Relaxed structures from a DFT study of the asymmetric 56° grain boundary (-1 1 -10)/(1 0 1) in C11b WSi2

They can include metastable forms and reference structures, such as a clean host or a free molecule. Learned potentials proposed many of the starting structures, and made any amorphous part.

A form of the boundary (176 Si and 88 W atoms), relaxed in r2SCAN:
264
Lattice="9.077 0 0.0031 4.5044 11.9793 0.0029 -1.5372 5.1059 33.5018" pbc="T T T"
Si 5.655 8.342 0.121
Si 10.186 8.346 0.127
W 3.399 1.071 0.378
W 7.94 1.071 0.371
Si 5.659 5.775 0.629
Si 10.194 5.773 0.628
Si 7.912 10.49 0.873
Si 12.449 10.487 0.862
W 1.127 3.213 1.13
W 5.66 3.211 1.095
Si 3.388 7.929 1.384
Si 7.92 7.92 1.384
Si 5.67 0.645 1.59
Si 1.128 0.654 1.605
W 3.37 5.351 1.85
W 7.948 5.351 1.861
Si 5.64 10.048 2.11
Si 10.184 10.055 2.12
Si 3.381 2.787 2.342
Si 7.936 2.794 2.342
W 5.657 7.492 2.587
W 10.194 7.477 2.582
Si 7.907 12.197 2.864
Si 12.436 12.196 2.856
Si 5.67 4.95 3.053
Si 10.195 4.937 3.077
W 3.388 9.648 3.346
W 7.897 9.637 3.337
Si 5.642 2.346 3.529
Si 1.129 2.356 3.625
Si 3.395 7.087 3.828
Si 7.924 7.082 3.855
W 5.63 11.754 4.061
W 10.175 11.802 4.079
Si 3.411 4.492 4.311
Si 7.975 4.526 4.385
Si 10.173 9.233 4.518
Si 5.65 9.169 4.566
W 3.377 1.979 4.817
W 7.93 1.972 4.76
Si 5.69 6.629 5.147
Si 10.196 6.604 5.078
Si 7.88 11.424 5.339
W 5.688 4.076 5.395
Si 12.44 11.45 5.409
Si 7.875 8.739 5.89
Si 3.417 8.765 5.867
Si 0.961 1.387 5.976
Si 5.707 1.56 5.957
W 1.075 4.018 5.979
W 3.39 6.18 6.201
W 7.959 6.174 6.319
Si 5.62 10.763 6.531
Si 10.186 10.876 6.541
Si 3.597 3.698 6.759
W 10.18 8.419 6.839
Si 7.722 3.537 6.881
W 5.634 8.235 7.094
Si 10.326 6.092 7.606
W 7.829 10.686 7.725
W 2.435 1.739 7.867
W 5.664 4.886 7.944
W 3.364 10.491 7.853
Si 9.477 12.61 8.066
Si 1.016 3.692 8.502
Si 4.11 6.795 8.506
Si 12.06 12.849 8.705
Si 5.66 11.514 8.772
Si 4.494 2.818 8.888
Si 7.926 5.674 8.923
Si 8.714 8.742 8.879
Si 11.28 8.537 9.024
Si 6.663 7.726 9.432
Si 6.937 3.345 9.649
Si 4.622 9.197 9.645
Si 0.691 1.766 9.805
Si 10.917 10.797 9.9
Si 7.959 12.232 9.889
Si 4.119 4.912 10.022
Si 10.263 6.298 9.968
W 10.271 13.151 10.682
W 2.939 2.662 10.844
W 9.121 4.152 10.782
W 6.885 10.112 10.812
W 4.056 11.66 10.795
W 6.332 5.637 10.911
W 3.427 7.156 10.886
W 9.806 8.651 11.046
Si 8.023 2.009 11.766
Si 5.216 3.497 11.827
Si 2.302 4.989 11.797
Si 5.758 7.98 11.787
Si 2.938 9.521 11.839
Si 9.133 10.987 11.77
Si 6.289 12.477 11.8
Si 8.563 6.532 11.853
Si 5.195 10.346 12.746
Si 1.211 2.88 12.783
Si 7.451 4.376 12.787
Si 4.615 5.867 12.837
Si 7.985 8.861 12.784
Si 11.403 11.883 12.777
Si 8.564 13.365 12.755
Si 1.788 7.339 12.866
W 6.326 2.222 13.765
W 3.48 3.721 13.802
W 0.634 5.206 13.8
W 6.867 6.724 13.832
W 4.044 8.212 13.797
W 10.284 9.743 13.818
W 7.435 11.214 13.767
W 4.595 12.713 13.778
Si 8.586 3.071 14.778
Si 5.746 4.571 14.794
Si 2.906 6.059 14.804
Si 9.134 7.571 14.794
Si 6.303 9.064 14.778
Si 3.467 10.569 14.766
Si 9.699 12.064 14.768
Si 6.858 13.556 14.767
Si 5.74 11.441 15.744
Si 4.628 2.454 15.754
Si 1.789 3.944 15.769
Si 8.022 5.445 15.771
Si 5.185 6.943 15.779
Si 2.345 8.444 15.762
Si 8.58 9.946 15.753
Si 11.979 12.936 15.754
W 4.607 9.292 16.744
W 10.835 10.795 16.749
W 8.004 12.292 16.738
W 6.893 3.302 16.755
W 4.04 4.793 16.77
W 1.209 6.29 16.759
W 7.437 7.794 16.764
W 5.152 13.783 16.753
Si 9.699 8.642 17.746
Si 6.859 10.142 17.729
Si 4.022 11.64 17.737
Si 10.256 13.141 17.739
Si 0.066 4.149 17.754
Si 6.304 5.644 17.764
Si 3.464 7.14 17.755
Si 7.416 14.631 17.754
Si 5.187 3.529 18.741
Si 2.345 5.021 18.74
Si 8.577 6.516 18.742
Si 5.741 8.021 18.73
Si 2.91 9.514 18.714
Si 9.138 11.026 18.703
Si 6.298 12.515 18.714
Si 3.458 14.014 18.73
W 7.449 4.373 19.73
W 4.61 5.871 19.741
W 1.761 7.342 19.69
W 8 8.874 19.71
W 5.177 10.362 19.676
W 11.411 11.879 19.708
W 8.564 13.364 19.706
W 5.719 14.864 19.743
Si 10.256 9.746 20.642
Si 0.642 5.202 20.731
Si 4.059 8.224 20.724
Si 7.43 11.218 20.671
Si 4.593 12.709 20.721
Si 10.833 14.205 20.725
Si 3.481 3.72 20.752
Si 6.849 6.739 20.762
Si 5.755 4.608 21.708
Si 2.911 6.098 21.738
Si 9.107 7.564 21.669
Si 6.286 9.106 21.72
Si 3.481 10.553 21.655
Si 9.742 12.097 21.711
Si 6.828 13.589 21.681
Si 4.021 15.077 21.742
W 2.239 8.434 22.461
W 8.617 9.929 22.622
W 5.712 11.449 22.596
W 7.988 5.425 22.713
W 5.159 6.973 22.695
W 2.923 12.933 22.725
W 9.105 14.423 22.664
W 1.774 3.935 22.826
Si 1.781 10.788 23.54
Si 7.925 12.173 23.486
Si 4.086 4.853 23.619
Si 1.127 6.288 23.608
Si 11.353 15.319 23.703
Si 7.422 7.888 23.863
Si 5.107 13.74 23.859
Si 5.381 9.359 24.076
Si 0.764 8.548 24.483
Si 3.331 8.343 24.629
Si 4.118 11.411 24.585
Si 7.55 14.268 24.62
Si 6.384 5.571 24.735
Si -0.016 4.236 24.802
Si 7.934 10.29 25.002
Si 11.028 13.393 25.005
Si 2.568 4.475 25.442
W 6.38 12.199 25.564
W 9.61 15.347 25.641
W 8.68 6.594 25.655
W 4.215 6.399 25.783
Si 1.718 10.993 25.902
W 6.41 8.85 26.414
Si 4.322 13.548 26.627
W 1.864 8.666 26.669
Si 8.448 13.388 26.749
Si 1.859 6.209 26.967
Si 6.424 6.322 26.977
W 4.085 10.911 27.188
W 8.654 10.905 27.307
W 10.969 13.067 27.529
Si 11.083 15.698 27.532
Si 4.169 8.347 27.618
Si 8.628 8.32 27.641
Si 6.338 15.525 27.551
Si -0.396 5.636 28.098
W 6.356 13.009 28.113
Si 4.164 5.662 28.169
Si 1.849 10.481 28.43
Si 6.354 10.456 28.361
W 4.114 15.113 28.748
W 8.667 15.106 28.691
Si 6.395 7.916 28.942
Si 1.872 7.852 28.99
Si 4.069 12.56 29.123
Si 8.633 12.593 29.197
W 1.87 5.283 29.429
W 6.415 5.331 29.447
Si 4.12 10.004 29.653
Si 8.649 9.998 29.68
Si 10.915 14.729 29.883
Si 6.402 14.74 29.979
W 4.148 7.448 30.171
W 8.656 7.437 30.162
Si 1.849 12.148 30.43
Si 6.374 12.136 30.455
Si 4.137 4.888 30.644
Si -0.391 4.89 30.652
W 1.85 9.608 30.926
W 6.387 9.593 30.921
Si 4.108 14.291 31.166
Si 8.663 14.298 31.166
Si 1.86 7.03 31.388
Si 6.404 7.037 31.398
W 4.096 11.734 31.647
W 8.674 11.734 31.658
Si 6.374 16.441 31.918
Si 10.916 16.431 31.903
Si 4.124 9.165 32.124
Si 8.656 9.156 32.124
W 6.385 13.874 32.413
W 10.917 13.872 32.378
Si -0.405 6.598 32.646
Si 4.132 6.595 32.635
Si 1.85 11.312 32.88
Si 6.385 11.31 32.879
W 4.104 16.014 33.137
W 8.645 16.014 33.13
Si 1.858 8.739 33.381
Si 6.389 8.743 33.387
